Relaxed structures from a DFT study of one Ga atom on free-standing monolayer 1H-NbS2 with one S vacancy in the upper face

They can include metastable forms and reference structures, such as a clean host or a free molecule. Learned potentials proposed many of the starting structures, and made any amorphous part.

A slab (GaNb16S31), relaxed in rev-vdW-DF2:
48
Lattice="13.3287 0 0 -6.6643 11.543 0 0 0 17" pbc="T T F"
S 9.939 0.002 6.19
S 1.71 2.947 6.182
S 8.302 2.904 6.242
S 11.632 2.936 6.188
S 0.01 5.761 6.242
S -4.954 8.594 6.183
S 4.969 8.591 6.182
S -1.667 8.659 6.237
S 1.681 8.655 6.241
S -3.254 11.536 6.183
S 6.669 0.011 6.287
S 5.022 2.907 6.251
S 6.658 5.742 6.251
S 3.342 5.767 6.305
S 9.99 5.765 6.288
S 13.311 0.01 6.74
Nb 1.867 1.081 7.693
Nb 6.662 9.386 7.695
Nb 4.997 1.016 7.82
Nb 8.353 1.02 7.823
Nb 11.447 1.09 7.752
Nb -0.002 3.822 7.783
Nb 3.37 3.807 7.841
Nb 6.667 3.848 7.844
Nb 9.958 3.801 7.824
Nb -1.639 6.739 7.81
Nb 1.646 6.747 7.824
Nb 5.052 6.723 7.841
Nb 8.283 6.709 7.82
Nb -3.335 9.621 7.771
Nb 0.009 9.593 7.81
Nb 3.354 9.635 7.784
S 6.667 0 9.355
S 1.63 2.84 9.367
S -1.643 2.875 9.382
S 5.011 2.891 9.425
S 8.324 2.891 9.42
S -0.001 5.737 9.377
S -3.33 5.771 9.356
S 3.328 5.774 9.374
S 6.666 5.759 9.425
S -4.996 8.682 9.383
S -1.689 8.671 9.366
S 1.695 8.676 9.377
S 5.02 8.712 9.368
S -3.352 11.529 9.381
S 3.354 11.53 9.38
Ga -5.492 10.871 10.818

A slab (GaNb16S31), relaxed in rev-vdW-DF2:
48
Lattice="13.3287 0 0 -6.6643 11.543 0 0 0 17" pbc="T T F"
S 3.388 0.001 5.961
S 9.939 0.003 5.99
S 1.694 2.938 5.962
S 5.017 2.903 6.014
S 8.302 2.9 6.024
S 11.626 2.923 5.979
S 6.658 5.75 6.019
S -0.004 5.761 6.018
S 4.968 8.612 5.989
S 8.343 8.611 5.972
S -1.678 8.658 6.02
S 1.677 8.662 6.04
S 6.662 0.013 6.063
S 3.342 5.768 6.064
S 9.982 5.768 6.072
S 0.005 0.011 6.539
Nb 1.89 1.089 7.517
Nb 11.464 1.079 7.538
Nb 6.673 9.395 7.528
Nb 4.975 1.018 7.596
Nb 8.335 1.007 7.606
Nb 0.003 3.824 7.565
Nb 3.361 3.805 7.6
Nb 6.653 3.85 7.607
Nb 9.954 3.801 7.61
Nb -1.642 6.738 7.594
Nb 1.651 6.724 7.591
Nb 5.039 6.721 7.607
Nb 8.267 6.722 7.608
Nb -3.347 9.635 7.564
Nb -0.012 9.61 7.589
Nb 3.347 9.632 7.582
S 6.653 0.003 9.138
S 3.329 5.766 9.142
S 9.992 5.775 9.138
S -1.696 8.67 9.149
S 10.004 0.003 9.183
S -1.644 2.876 9.158
S 1.643 2.87 9.156
S 5.001 2.892 9.192
S 8.307 2.897 9.194
S -0.004 5.739 9.154
S 6.659 5.755 9.198
S -4.998 8.686 9.156
S 1.664 8.656 9.162
S 5.006 8.673 9.178
S -3.355 11.534 9.154
Ga 3.261 9.578 11.039

A slab (GaNb16S31), relaxed in rev-vdW-DF2:
48
Lattice="13.3287 0 0 -6.6643 11.543 0 0 0 17" pbc="T T F"
S 3.406 0.017 6.179
S 9.918 0.02 6.187
S -1.704 2.963 6.188
S 1.696 2.964 6.187
S 0.001 5.778 6.243
S 6.659 5.757 6.244
S -4.971 8.62 6.186
S 4.97 8.619 6.189
S -1.671 8.679 6.245
S 1.67 8.679 6.244
S 6.66 0.021 6.307
S 5.025 2.91 6.252
S 8.295 2.91 6.255
S 3.341 5.782 6.292
S 9.984 5.78 6.29
S 13.321 0.001 6.736
Nb 1.875 1.072 7.695
Nb 11.45 1.08 7.704
Nb 6.67 9.386 7.743
Nb 4.98 1.028 7.841
Nb 8.344 1.028 7.843
Nb -0.003 3.849 7.774
Nb 3.372 3.825 7.823
Nb 9.95 3.826 7.822
Nb 6.658 3.873 7.844
Nb 5.05 6.74 7.829
Nb 8.271 6.735 7.823
Nb -1.647 6.758 7.813
Nb 1.647 6.761 7.816
Nb -3.353 9.634 7.785
Nb 0.004 9.605 7.827
Nb 3.356 9.636 7.785
S 3.277 -0.001 9.37
S 6.66 0.008 9.375
S 10.045 0 9.372
S -1.649 2.884 9.388
S 1.641 2.877 9.382
S 5.007 2.906 9.426
S 8.313 2.908 9.423
S 0 5.749 9.369
S -3.335 5.783 9.357
S 3.331 5.784 9.36
S 6.662 5.78 9.424
S -4.999 8.695 9.38
S -1.696 8.681 9.378
S 1.695 8.684 9.381
S 5.002 8.701 9.38
Ga -0.008 1.363 10.821

A slab (GaNb16S31), relaxed in rev-vdW-DF2:
48
Lattice="13.3287 0 0 -6.6643 11.543 0 0 0 17" pbc="T T F"
Ga 11.851 0.853 6.064
S 3.37 0.003 7.708
S 9.972 0.015 7.737
S 1.682 2.92 7.712
S 5.011 2.901 7.742
S 11.638 2.9 7.737
S 6.658 5.753 7.742
S 4.976 8.626 7.711
S 8.347 8.622 7.708
S 6.668 0.013 7.797
S 8.309 2.898 7.754
S 0.004 5.754 7.755
S 3.339 5.768 7.793
S 9.987 5.762 7.797
S -1.675 8.662 7.756
S 1.683 8.663 7.755
S 13.317 0.006 8.263
Nb 4.973 1.016 9.331
Nb 8.348 1.011 9.344
Nb 1.879 1.075 9.289
Nb 0.008 3.833 9.315
Nb 3.35 3.804 9.329
Nb 9.963 3.807 9.344
Nb 6.659 3.85 9.324
Nb -1.645 6.737 9.328
Nb 1.644 6.746 9.328
Nb 5.045 6.739 9.329
Nb 8.271 6.728 9.331
Nb 6.673 9.378 9.288
Nb -3.346 9.627 9.306
Nb 0.007 9.598 9.328
Nb 3.349 9.62 9.315
Nb 11.461 1.079 9.398
S 6.656 0.004 10.866
S -1.655 2.911 10.936
S 1.649 2.88 10.905
S 5.009 2.897 10.912
S 8.309 2.898 10.914
S 0.001 5.749 10.892
S 3.335 5.77 10.86
S 6.66 5.756 10.912
S 9.989 5.776 10.866
S -4.994 8.669 10.901
S -1.685 8.668 10.885
S 1.686 8.667 10.891
S 4.995 8.675 10.904
S -3.34 11.533 10.901
S 3.317 11.521 10.935

A slab (GaNb16S31), relaxed in rev-vdW-DF2:
48
Lattice="13.3287 0 0 -6.6643 11.543 0 0 0 17" pbc="T T F"
Ga 6.662 9.838 6.065
S 1.686 2.912 7.711
S 5.012 2.891 7.743
S 8.304 2.893 7.747
S 11.636 2.914 7.712
S 4.996 8.629 7.738
S 8.328 8.628 7.739
S -3.295 11.538 7.712
S 3.289 11.539 7.714
S 6.66 0.005 7.794
S 6.661 5.749 7.751
S 0.001 5.754 7.752
S 3.345 5.765 7.798
S 9.978 5.767 7.798
S -1.678 8.66 7.76
S 1.68 8.659 7.755
S 6.661 11.533 8.255
Nb 4.97 1.003 9.328
Nb 8.354 1.002 9.328
Nb 1.873 1.074 9.292
Nb 11.452 1.077 9.293
Nb -0.003 3.817 9.307
Nb 3.36 3.796 9.333
Nb 9.964 3.794 9.333
Nb 6.653 3.851 9.325
Nb -1.642 6.728 9.329
Nb 1.649 6.737 9.33
Nb 5.047 6.722 9.346
Nb 8.277 6.721 9.346
Nb -3.335 9.627 9.316
Nb 0.011 9.588 9.326
Nb 3.338 9.634 9.316
Nb 6.662 9.389 9.397
S 6.66 0.001 10.858
S -1.656 2.879 10.903
S 1.65 2.876 10.902
S 5.009 2.89 10.914
S 8.308 2.892 10.909
S 0 5.74 10.891
S 6.66 5.75 10.92
S 3.331 5.761 10.869
S 9.993 5.763 10.868
S -4.973 8.656 10.934
S -1.682 8.661 10.887
S 1.684 8.661 10.893
S 4.969 8.656 10.935
S -3.342 11.529 10.906
S 3.336 11.53 10.906

A slab (GaNb16S31), relaxed in rev-vdW-DF2:
48
Lattice="13.3287 0 0 -6.6643 11.543 0 0 0 17" pbc="T T F"
Ga 5.216 10.712 6.089
S 3.377 0 7.699
S 9.954 0.015 7.692
S 1.687 2.927 7.7
S 5.011 2.899 7.727
S 8.305 2.903 7.738
S 11.638 2.914 7.709
S 0.004 5.758 7.747
S 6.663 5.75 7.735
S 4.987 8.621 7.693
S 8.341 8.628 7.708
S -1.676 8.667 7.749
S 1.677 8.663 7.74
S 6.662 0.017 7.784
S 3.345 5.766 7.786
S 9.986 5.77 7.784
S -0.003 0.003 8.279
Nb 4.972 1.021 9.32
Nb 8.34 1.019 9.328
Nb 1.888 1.085 9.275
Nb 11.456 1.102 9.319
Nb -0.002 3.824 9.3
Nb 3.364 3.8 9.322
Nb 6.65 3.849 9.316
Nb 9.962 3.806 9.323
Nb -1.645 6.738 9.316
Nb 1.654 6.744 9.319
Nb 5.052 6.721 9.33
Nb 8.276 6.73 9.323
Nb 6.685 9.376 9.318
Nb -3.346 9.629 9.301
Nb 0.009 9.606 9.316
Nb 3.338 9.628 9.296
S 6.659 0.009 10.855
S -1.658 2.9 10.908
S 1.649 2.883 10.892
S 5.009 2.896 10.911
S 8.309 2.9 10.903
S 0.001 5.751 10.877
S 3.335 5.768 10.857
S 6.662 5.754 10.908
S 9.991 5.773 10.855
S -4.983 8.663 10.909
S -1.681 8.668 10.874
S 1.687 8.67 10.876
S 4.982 8.673 10.89
S -3.34 11.533 10.892
S 3.329 11.528 10.89

A slab (GaNb16S31), relaxed in rev-vdW-DF2:
48
Lattice="13.3287 0 0 -6.6643 11.543 0 0 0 17" pbc="T T F"
Ga -0.004 1.673 6.089
S 3.364 0.012 7.707
S 9.959 0.014 7.709
S 1.693 2.92 7.692
S 5.016 2.905 7.732
S 8.302 2.907 7.734
S 11.628 2.922 7.691
S 0.001 5.766 7.739
S 6.66 5.76 7.724
S -4.976 8.625 7.698
S 4.974 8.625 7.7
S -1.679 8.667 7.748
S 1.679 8.668 7.747
S 6.661 0.017 7.782
S 3.344 5.77 7.784
S 9.98 5.771 7.782
S -0.004 0.007 8.279
Nb 4.975 1.02 9.321
Nb 8.348 1.023 9.321
Nb 1.888 1.072 9.317
Nb 11.439 1.079 9.318
Nb -0.004 3.843 9.294
Nb 3.372 3.813 9.328
Nb 9.949 3.818 9.326
Nb 6.655 3.867 9.315
Nb -1.653 6.738 9.315
Nb 1.654 6.743 9.317
Nb 5.057 6.735 9.321
Nb 8.266 6.731 9.318
Nb 6.67 9.372 9.275
Nb -3.347 9.633 9.3
Nb 0.005 9.608 9.315
Nb 3.353 9.639 9.299
S 6.661 0.011 10.853
S -1.655 2.905 10.888
S 1.645 2.9 10.888
S 5.013 2.903 10.907
S 8.307 2.905 10.904
S -0.001 5.755 10.873
S 3.337 5.777 10.855
S 6.661 5.763 10.911
S 9.986 5.778 10.853
S -4.992 8.674 10.891
S -1.682 8.671 10.873
S 1.683 8.674 10.875
S 4.991 8.679 10.891
S -3.328 11.533 10.907
S 3.323 11.535 10.904

A slab (GaNb16S31), relaxed in rev-vdW-DF2:
48
Lattice="13.3287 0 0 -6.6643 11.543 0 0 0 17" pbc="T T F"
S 6.019 11.174 6.366
Ga 1.111 0.646 7.041
S 9.853 0.019 7.131
S -1.619 2.892 7.137
S 4.946 8.524 7.121
S -4.971 8.695 7.132
S -0.005 5.762 7.233
S 9.966 5.754 7.201
S 1.6 8.627 7.177
S -1.683 8.662 7.229
S 6.601 0.046 7.251
S 5.012 2.895 7.298
S 8.335 2.903 7.263
S 3.344 5.695 7.251
S 6.677 5.775 7.263
S 3.349 0.02 7.37
S 1.689 2.895 7.365
Nb 11.698 0.834 8.52
Nb 6.573 9.72 8.509
Nb 3.305 9.593 8.658
Nb 8.288 0.966 8.807
Nb 6.639 3.834 8.846
Nb 10.058 3.845 8.771
Nb -0.044 3.874 8.825
Nb -1.7 6.718 8.767
Nb 1.702 6.723 8.781
Nb 4.974 6.711 8.811
Nb 8.35 6.79 8.766
Nb -3.334 9.564 8.829
Nb -0.004 9.651 8.784
Nb 5.026 1.02 8.916
Nb 3.394 3.842 8.914
Nb 2.026 1.165 9.407
S 10.139 0.008 10.185
S 5.081 8.789 10.189
S 11.719 2.7 10.26
S 8.402 2.894 10.348
S -0.016 5.81 10.343
S 6.704 5.837 10.348
S 9.98 5.767 10.334
S 1.7 8.683 10.305
S 8.19 8.805 10.258
S 3.346 5.814 10.414
S -1.647 8.627 10.351
S 0.043 11.534 10.414
S 5.062 2.925 10.49
S 1.606 3.085 10.628
S -3.187 11.396 10.634

A slab (GaNb16S31), relaxed in rev-vdW-DF2:
48
Lattice="13.3287 0 0 -6.6643 11.543 0 0 0 17" pbc="T T F"
S 9.911 0.007 6.606
S 11.614 2.959 6.607
S 6.628 0.013 6.749
S 1.662 2.877 6.68
S 4.99 2.883 6.714
S 8.282 2.915 6.697
S -0.008 5.773 6.69
S 3.33 5.772 6.735
S 6.663 5.779 6.712
S 9.968 5.796 6.748
S -4.984 8.646 6.729
S -1.709 8.682 6.732
S 1.661 8.663 6.69
S 5.004 8.663 6.676
S -3.32 11.535 6.731
S 13.297 0.018 6.94
Nb 11.478 1.072 8.108
Nb -0.012 3.821 8.23
Nb 3.352 9.646 8.226
Nb 1.768 0.979 8.259
Nb 4.969 0.996 8.313
Nb 8.338 1.005 8.258
Nb 3.341 3.807 8.276
Nb 9.964 3.823 8.26
Nb 6.641 3.861 8.289
Nb -1.648 6.743 8.278
Nb 1.635 6.75 8.266
Nb 5.04 6.743 8.274
Nb 8.288 6.737 8.313
Nb 6.702 9.521 8.251
Nb -3.34 9.624 8.335
Nb -0.001 9.599 8.277
S 6.681 0.01 9.823
S 10.036 0.018 9.786
S 11.666 2.845 9.789
S 1.631 2.862 9.828
S 8.31 2.898 9.845
S 0.001 5.733 9.827
S 3.322 5.779 9.806
S 9.997 5.753 9.826
S 1.702 8.676 9.824
S 5.003 8.7 9.823
S 4.997 2.911 9.872
S 6.642 5.761 9.873
S -1.658 8.653 9.864
S -4.938 8.604 9.985
S -3.255 11.515 9.987
Ga -5.57 10.909 10.394

A slab (GaNb16S31), relaxed in rev-vdW-DF2:
48
Lattice="13.3287 0 0 -6.6643 11.543 0 0 0 17" pbc="T T F"
S -1.652 2.89 6.109
S 1.647 2.885 6.11
S 5.016 2.889 6.092
S 8.31 2.891 6.096
S 0.002 5.741 6.124
S 6.664 5.75 6.088
S 3.34 5.763 6.143
S 9.988 5.765 6.145
S -4.99 8.661 6.108
S -1.679 8.658 6.126
S 1.687 8.66 6.123
S 4.994 8.666 6.108
S -3.325 11.519 6.091
S 0 11.541 6.145
S 3.327 11.522 6.094
Nb 4.977 1.004 7.677
Nb 8.352 1.008 7.678
Nb 1.892 1.057 7.681
Nb 11.442 1.066 7.681
Nb -0.001 3.831 7.704
Nb 3.374 3.799 7.67
Nb 9.954 3.804 7.672
Nb 6.658 3.853 7.684
Nb -1.649 6.725 7.683
Nb 1.655 6.73 7.681
Nb 5.059 6.722 7.677
Nb 8.269 6.718 7.68
Nb 6.672 9.358 7.724
Nb -3.344 9.619 7.698
Nb 0.007 9.594 7.684
Nb 3.355 9.626 7.7
S 6.663 11.537 8.721
S 6.664 0.003 9.217
S 3.346 5.756 9.213
S 9.983 5.758 9.216
S 9.962 0.001 9.291
S 1.695 2.907 9.306
S 5.019 2.891 9.266
S 8.305 2.893 9.263
S 11.632 2.908 9.308
S 6.662 5.747 9.274
S 0.004 5.752 9.259
S 4.976 8.611 9.299
S 8.355 8.611 9.301
S -1.676 8.653 9.251
S 1.682 8.654 9.252
S -3.298 11.542 9.292
Ga 0 1.661 10.912
